Relaxed structures from a DFT study of interstitial H in amorphous In-Ga-Zn oxide (In:Ga:Zn = 3:1:2)

They can include metastable forms and reference structures, such as a clean host or a free molecule. Learned potentials proposed many of the starting structures, and made any amorphous part.

A periodic cell (Ga12HIn36O96Zn24, charge -1), relaxed in r2SCAN:
169
Lattice="12.8635 0 0 0 12.8635 0 0 0 12.8635" pbc="T T T"
Ga 11.961 9.952 0.138
Zn 3.115 5.802 0.205
O 10.085 9.79 0.186
O 6.501 1.368 0.347
O 11.991 7.989 0.341
Zn 4.138 8.778 0.281
O 6.077 8.826 0.269
In 3.695 12.207 0.285
In 12.787 4.571 0.481
O 10.946 3.316 0.55
O 1.39 3.17 0.673
O 4.383 4.182 0.806
O 1.249 6.329 0.771
O 2.935 10.283 0.807
O 3.491 1.254 1.041
Zn 8.377 1.323 1.106
In 6.914 10.628 1.159
In 6.319 6.827 1.262
O 4.183 7.069 1.253
O 7.926 3.433 1.383
In 9.586 4.767 1.384
O 8.472 12.041 1.37
O 8.517 6.814 1.487
O 0.057 0.598 1.6
O 12.818 10.475 1.714
O 5.274 11.829 1.704
Zn 11.529 1.986 1.813
Zn 1.757 1.739 1.908
O 11.545 5.465 2.047
In 5.515 0.972 2.171
In 12.643 7.322 2.227
Ga 1.705 10.156 2.164
O 9.873 1.136 2.582
Ga 4.394 4.283 2.615
O 7.716 9.402 2.64
O 6.039 5.298 2.872
Ga 8.847 7.968 2.942
O 10.665 8.174 2.86
O 1.679 8.479 2.907
Ga 9.168 12.28 3.013
In 3.374 7.196 3.194
O 4.889 2.655 3.264
O 2.967 5.141 3.318
In 12.578 12.159 3.305
In 7.296 3.512 3.431
O 1.757 11.59 3.357
O 7.205 1.404 3.454
O 11.977 2.88 3.524
O 9.42 4.083 3.549
O 1.994 2.058 3.733
O 10.684 11.48 3.663
O 5.145 7.824 3.996
Zn 10.925 9.576 4.119
In 11.39 5.022 4.207
O 0.104 6.639 4.171
O 7.961 11.814 4.341
In 10.179 2.188 4.449
O 8.041 7.272 4.399
Zn 3.675 1.772 4.538
Zn 7.416 9.928 4.491
Ga 0.529 2.329 4.759
Zn 1.685 5.379 4.788
In 6.358 6.187 4.918
O 4.088 12.682 4.914
O 12.505 0.621 4.959
Ga 2.631 11.586 4.968
Zn 7.365 0.573 5.224
In 1.091 8.342 5.187
O 12.543 9.837 5.163
O 6.568 4.082 5.3
O 0.269 4.244 5.347
O 2.707 7.012 5.305
O 9.332 9.637 5.284
O 2.763 9.811 5.458
O 10.346 6.167 5.668
O 9.293 0.857 5.768
Zn 9.507 11.619 5.778
In 4.464 8.613 5.874
O 6.339 9.499 5.995
O 10.551 3.359 6.209
O 4.172 2.195 6.335
In 8.913 7.851 6.264
O 1.215 2.153 6.579
O 5.198 6.703 6.6
O 1.906 12.063 6.668
O 7.824 6.095 6.808
Zn 11.7 6.756 6.815
In 4.343 0.139 7.014
O 6.49 0.823 6.985
In 6.117 3.02 7.003
Zn 11.803 9.859 6.971
In 0.068 0.207 7.074
O 0.513 7.497 7.09
O 11.168 11.703 7.158
In 2.837 3.613 7.304
In 12.507 3.573 7.289
In 9.432 4.862 7.303
Zn 3.341 6.316 7.304
Zn 9.808 1.81 7.48
O 10.598 8.394 7.526
O 8.369 11.419 7.484
O 4.521 10.982 7.701
O 8.187 3.15 7.825
O 3.248 8.404 7.775
In 2.39 10.327 7.803
In 6.663 10.142 7.927
O 11.763 1.702 8.001
O 11.533 5.231 8.059
In 6.468 6.622 8.322
O 7.77 8.386 8.32
Ga 7.455 0.214 8.548
O 0.344 9.854 8.5
Ga 9.895 11.724 8.533
O 4.697 3.378 8.564
Ga 0.243 8.013 8.843
O 9.27 0.551 8.95
O 1.137 3.599 8.94
O 3.862 0.319 9.071
O 4.487 6.404 9.186
O 9.325 6.075 9.327
O 6.536 11.682 9.333
O 0.389 12.674 9.34
In 9.69 8.337 9.446
Zn 7.613 3.155 9.681
O 6.719 5.014 9.659
Zn 4.872 1.773 9.793
O 1.548 7.121 9.808
Ga 4.701 11.331 9.754
O 6.795 1.371 9.906
In 12.76 1.965 9.878
In 3.628 8.15 9.857
O 10.32 10.563 9.893
O 2.853 10.691 9.902
H 2.315 2.496 9.999
O 11.692 7.609 10.029
O 5.388 9.403 9.969
O 11.061 3.351 10.074
Zn 1.548 5.104 10.097
Zn 12.377 10.945 10.084
Zn 2.203 12.769 10.109
Zn 4.745 4.706 10.163
In 11.165 5.447 10.182
O 2.123 1.9 10.743
In 8.11 5.765 11.084
O 8.434 8.046 11.2
O 4.942 2.974 11.298
O 3.011 4.902 11.34
Zn 6.851 9.31 11.263
O 8.296 3.562 11.434
O 0.014 5.37 11.394
O 0.257 9.615 11.495
O 4.829 12.168 11.452
Zn 6.677 0.124 11.578
In 10.144 2.422 11.63
Zn 2.055 10.261 11.68
O 12.177 1.496 11.778
In 0.684 7.45 11.799
O 2.838 8.344 11.781
O 7.469 11.08 11.95
O 1.74 12.295 12.097
O 9.081 0.776 12.165
O 9.974 5.778 12.23
In 9.504 11.608 12.196
O 11.671 11.684 12.188
In 3.145 2.934 12.408
O 6.555 5.628 12.474
Ga 0.07 0.089 12.631
In 6.441 3.495 12.695
In 9.832 7.773 12.86

A periodic cell (Ga12HIn36O96Zn24, charge -1), relaxed in HSE06:
169
Lattice="12.8635 0 0 0 12.8635 0 0 0 12.8635" pbc="T T T"
Ga 11.955 9.954 0.138
Zn 3.103 5.794 0.216
O 10.081 9.787 0.195
O 6.509 1.395 0.348
O 11.979 7.991 0.336
Zn 4.13 8.777 0.282
O 6.077 8.833 0.282
In 3.683 12.211 0.279
In 12.791 4.582 0.472
O 10.958 3.33 0.559
O 1.41 3.211 0.666
O 1.233 6.345 0.746
O 4.391 4.18 0.803
O 2.944 10.294 0.819
O 3.485 1.257 1.014
Zn 8.372 1.361 1.146
In 6.313 6.818 1.241
In 6.889 10.633 1.182
O 4.188 7.069 1.256
O 7.929 3.469 1.382
In 9.594 4.783 1.381
O 8.453 12.04 1.412
O 8.501 6.834 1.485
O 0.058 0.611 1.593
O 12.832 10.474 1.701
O 5.273 11.865 1.691
Zn 11.523 1.993 1.827
Zn 1.762 1.77 1.895
O 11.551 5.462 2.044
In 5.507 1.003 2.144
In 12.632 7.322 2.216
Ga 1.708 10.147 2.167
O 9.871 1.142 2.605
Ga 4.399 4.28 2.61
O 7.696 9.414 2.654
O 6.038 5.3 2.87
Ga 8.829 7.982 2.941
O 10.648 8.168 2.857
O 1.687 8.468 2.899
Ga 9.188 12.286 3.034
In 3.375 7.197 3.195
O 4.855 2.643 3.256
O 2.978 5.151 3.302
In 12.591 12.174 3.285
O 7.19 1.438 3.44
In 7.305 3.538 3.426
O 1.743 11.562 3.378
O 11.966 2.88 3.542
O 9.421 4.087 3.544
O 10.712 11.475 3.631
O 1.983 2.07 3.727
O 5.129 7.814 4.013
O 0.112 6.629 4.143
Zn 10.927 9.575 4.112
In 11.409 5.024 4.196
O 8.031 7.27 4.398
O 7.98 11.824 4.352
Zn 3.656 1.759 4.546
In 10.167 2.214 4.453
Zn 7.411 9.939 4.51
Ga 0.525 2.321 4.762
Zn 1.688 5.367 4.77
O 12.532 0.605 4.95
In 6.351 6.195 4.912
Ga 2.605 11.564 4.993
O 4.048 12.673 4.95
Zn 7.378 0.59 5.209
In 1.093 8.312 5.194
O 12.534 9.772 5.174
O 6.566 4.093 5.291
O 0.266 4.24 5.35
O 2.707 7 5.304
O 9.325 9.623 5.275
O 2.76 9.79 5.468
O 9.299 0.869 5.75
O 10.359 6.143 5.653
Zn 9.501 11.61 5.787
In 4.458 8.607 5.878
O 6.299 9.536 5.998
O 10.548 3.347 6.219
In 8.938 7.827 6.24
O 4.174 2.189 6.34
O 1.207 2.15 6.577
O 5.22 6.712 6.602
O 1.857 12.021 6.675
O 7.85 6.097 6.812
Zn 11.694 6.731 6.833
In 4.365 0.137 7.02
O 6.495 0.829 6.98
In 6.118 3.021 6.985
Zn 11.807 9.842 6.979
In 0.056 0.198 7.066
O 0.518 7.458 7.088
O 11.163 11.691 7.143
In 2.843 3.597 7.307
In 12.513 3.559 7.286
In 9.433 4.846 7.29
Zn 3.361 6.314 7.308
Zn 9.805 1.799 7.476
O 10.591 8.364 7.507
O 8.36 11.409 7.48
O 4.514 10.992 7.712
O 8.177 3.155 7.817
O 3.255 8.409 7.791
In 2.4 10.324 7.814
In 6.664 10.138 7.926
O 11.767 1.695 7.994
O 11.519 5.195 8.055
In 6.489 6.624 8.315
O 7.762 8.387 8.318
Ga 7.451 0.21 8.549
O 4.729 3.386 8.547
O 0.365 9.823 8.485
Ga 9.889 11.703 8.52
Ga 0.269 7.989 8.832
O 9.265 0.527 8.933
O 1.125 3.571 8.957
O 3.87 0.331 9.059
O 4.518 6.423 9.188
O 9.341 6.073 9.339
O 6.534 11.674 9.323
O 0.38 12.673 9.339
In 9.701 8.325 9.43
Zn 7.607 3.159 9.678
O 6.74 5.037 9.659
Zn 4.877 1.788 9.784
O 1.557 7.111 9.822
O 10.363 10.501 9.81
Ga 4.698 11.332 9.751
O 6.801 1.363 9.909
In 12.739 1.946 9.871
In 3.647 8.147 9.86
O 2.846 10.716 9.897
H 2.261 2.512 10.008
O 11.707 7.588 10
O 5.383 9.415 9.99
Zn 12.375 10.912 10.049
O 11.061 3.345 10.089
Zn 1.543 5.089 10.114
Zn 2.201 12.778 10.103
Zn 4.761 4.717 10.153
In 11.17 5.436 10.167
O 2.143 1.901 10.751
In 8.125 5.768 11.082
O 8.449 8.05 11.189
O 4.959 2.989 11.296
O 3.018 4.899 11.34
Zn 6.863 9.329 11.278
O 8.304 3.566 11.427
O 12.861 5.374 11.393
O 0.244 9.618 11.496
O 4.815 12.171 11.452
Zn 6.653 0.125 11.588
In 10.156 2.441 11.652
Zn 2.047 10.263 11.669
O 12.184 1.494 11.771
In 0.665 7.456 11.786
O 2.842 8.363 11.764
O 7.478 11.102 11.986
O 1.729 12.288 12.103
O 9.129 0.808 12.241
O 11.64 11.69 12.225
O 9.961 5.788 12.25
In 9.489 11.646 12.336
In 3.159 2.942 12.395
O 6.572 5.629 12.466
Ga 0.06 0.083 12.626
In 6.457 3.508 12.682
In 9.819 7.781 12.858

A periodic cell (Ga12In36O96Zn24), relaxed in r2SCAN:
168
Lattice="12.8635 0 0 0 12.8635 0 0 0 12.8635" pbc="T T T"
In 9.837 7.724 0.021
O 10.083 9.753 0.207
Ga 11.963 9.92 0.171
In 3.731 12.286 0.152
Zn 4.211 8.813 0.336
O 6.511 1.352 0.382
In 12.802 4.522 0.429
O 11.969 7.96 0.352
O 6.136 8.784 0.357
O 1.378 3.061 0.587
O 10.966 3.279 0.578
O 1.198 6.3 0.727
O 2.949 10.34 0.718
O 4.583 4.142 0.882
O 3.52 1.272 1.038
Zn 8.369 1.295 1.189
In 6.933 10.605 1.227
In 6.332 6.748 1.282
O 4.204 7.048 1.262
O 7.976 3.397 1.408
In 9.628 4.739 1.443
O 8.494 12.015 1.409
O 8.541 6.774 1.512
O 0.084 0.551 1.609
O 5.258 11.825 1.603
O 0.001 10.442 1.717
Zn 11.559 1.947 1.838
Zn 1.778 1.68 1.901
O 11.595 5.408 2.063
Ga 1.763 10.136 2.139
In 5.493 0.953 2.186
In 12.662 7.267 2.227
O 9.907 1.103 2.611
Ga 4.462 4.254 2.679
O 7.765 9.392 2.691
O 6.109 5.258 2.923
O 10.689 8.129 2.883
O 1.75 8.454 2.879
Ga 8.867 7.934 2.961
Ga 9.195 12.252 3.051
In 3.409 7.127 3.201
O 4.91 2.611 3.331
In 12.616 12.093 3.315
O 7.222 1.34 3.439
O 3.006 5.079 3.353
O 1.806 11.534 3.371
O 12.028 2.857 3.527
In 7.352 3.453 3.459
O 9.46 4.05 3.577
O 2.017 1.986 3.729
O 10.71 11.439 3.686
O 5.19 7.741 4.015
Zn 10.941 9.534 4.137
In 11.456 4.954 4.248
O 0.155 6.601 4.175
O 8.069 7.256 4.433
O 7.99 11.773 4.374
In 10.243 2.153 4.479
Zn 7.445 9.88 4.543
Zn 3.675 1.76 4.59
Ga 0.567 2.289 4.763
Zn 1.735 5.352 4.839
O 12.51 0.59 4.935
In 6.416 6.123 4.959
Ga 2.655 11.536 4.998
O 4.096 12.653 4.976
O 12.58 9.821 5.141
Zn 7.377 0.532 5.239
In 1.13 8.322 5.154
O 6.629 4.02 5.328
O 2.746 6.981 5.322
O 9.355 9.595 5.328
O 0.369 4.172 5.371
O 2.804 9.769 5.527
O 10.431 6.134 5.703
O 9.302 0.841 5.772
Zn 9.57 11.597 5.766
In 4.466 8.49 5.875
O 6.223 9.597 5.983
O 10.656 3.382 6.173
In 9.028 7.768 6.264
O 4.185 2.185 6.377
O 1.228 2.022 6.609
O 5.221 6.605 6.647
O 1.895 11.992 6.689
O 7.893 6.048 6.82
Zn 11.804 6.679 6.851
In 0.052 0.131 7.032
O 6.501 0.765 7.022
In 6.144 2.986 7.027
Zn 11.869 9.793 6.967
In 4.348 0.145 7.058
O 0.55 7.561 7.078
O 11.188 11.629 7.145
In 12.678 3.53 7.348
In 9.505 4.795 7.309
Zn 9.793 1.774 7.482
Zn 3.395 6.337 7.483
O 8.415 11.421 7.458
O 10.669 8.334 7.555
O 8.243 3.091 7.824
In 2.429 10.281 7.842
O 11.716 1.643 7.891
In 2.817 2.855 7.907
O 2.265 4.897 7.878
O 3.386 8.419 7.865
In 6.776 10.135 7.859
O 4.494 11.124 7.941
O 11.663 5.158 8.098
In 6.544 6.575 8.34
O 7.794 8.364 8.323
O 0.39 9.84 8.533
Ga 9.936 11.669 8.536
Ga 7.492 0.141 8.572
O 4.838 3.302 8.643
Ga 0.29 7.996 8.846
O 3.358 0.883 8.912
O 9.306 0.483 8.989
O 1.077 3.099 9.266
O 9.391 6.038 9.317
O 4.638 6.41 9.304
O 6.643 11.543 9.372
O 0.297 12.593 9.356
In 9.738 8.287 9.455
O 6.806 4.949 9.647
Zn 7.644 3.089 9.674
In 12.455 1.762 9.838
O 1.593 7.153 9.838
O 6.804 1.299 9.908
Zn 4.877 1.603 9.935
Zn 1.657 4.992 9.865
O 10.339 10.483 9.881
Ga 4.83 11.124 9.885
O 10.864 3.255 10.039
In 3.643 8.06 9.962
O 2.878 10.705 9.997
Zn 2.147 12.638 9.995
O 11.754 7.561 10.059
Zn 12.359 10.859 10.113
Zn 4.824 4.653 10.168
In 11.195 5.342 10.184
O 5.343 9.344 10.249
In 8.159 5.703 11.088
O 8.479 7.992 11.205
O 4.795 12.448 11.23
O 4.894 2.917 11.344
O 3.032 4.926 11.332
O 0.077 5.258 11.308
Zn 6.939 9.237 11.361
O 8.251 3.503 11.46
O 0.28 9.593 11.535
Zn 6.82 0.158 11.633
In 10.075 2.405 11.714
In 0.554 7.375 11.733
Zn 2.074 10.182 11.721
O 12.129 1.476 11.816
O 2.878 8.185 11.909
O 7.443 11.065 12.008
O 1.768 12.446 12
O 9.006 0.727 12.176
O 10.013 5.721 12.242
O 11.676 11.655 12.221
In 9.501 11.578 12.268
O 6.592 5.611 12.459
Ga 0.073 0.076 12.637
In 3.224 3.127 12.554
In 6.461 3.474 12.74
Zn 3.051 6.148 12.835
